Relaxed crystal structures

ScTe5 (P-1), relaxed in r2SCAN:
{"group": "P-1", "cell": {"a": 9.09, "b": 7.28, "c": 7.25, "alpha": 79.67, "beta": 70.09, "gamma": 69.67}, "sites": [["Sc", "2i", 0.2523, -0.0531, -0.0484], ["Te", "2i", 0.9656, 0.2957, -0.088], ["Te", "2i", 0.4223, 0.2343, -0.0235], ["Te", "2i", 0.1705, 0.9169, 0.3957], ["Te", "2i", 0.7355, 0.8392, 0.4395], ["Te", "2i", 0.6697, 0.419, 0.2625]]}

InTe5 (P-1), relaxed in r2SCAN:
{"group": "P-1", "cell": {"a": 9.025, "b": 8.14, "c": 8.212, "alpha": 76.21, "beta": 58.37, "gamma": 73.82}, "sites": [["In", "2i", 0.2095, 0.1039, -0.1863], ["Te", "2i", 0.8236, 0.2377, 0.0003], ["Te", "2i", 0.3756, 0.2715, -0.089], ["Te", "2i", 0.1819, 0.9224, 0.3997], ["Te", "2i", 0.7015, 0.8138, 0.5729], ["Te", "2i", 0.6895, 0.429, 0.3112]]}
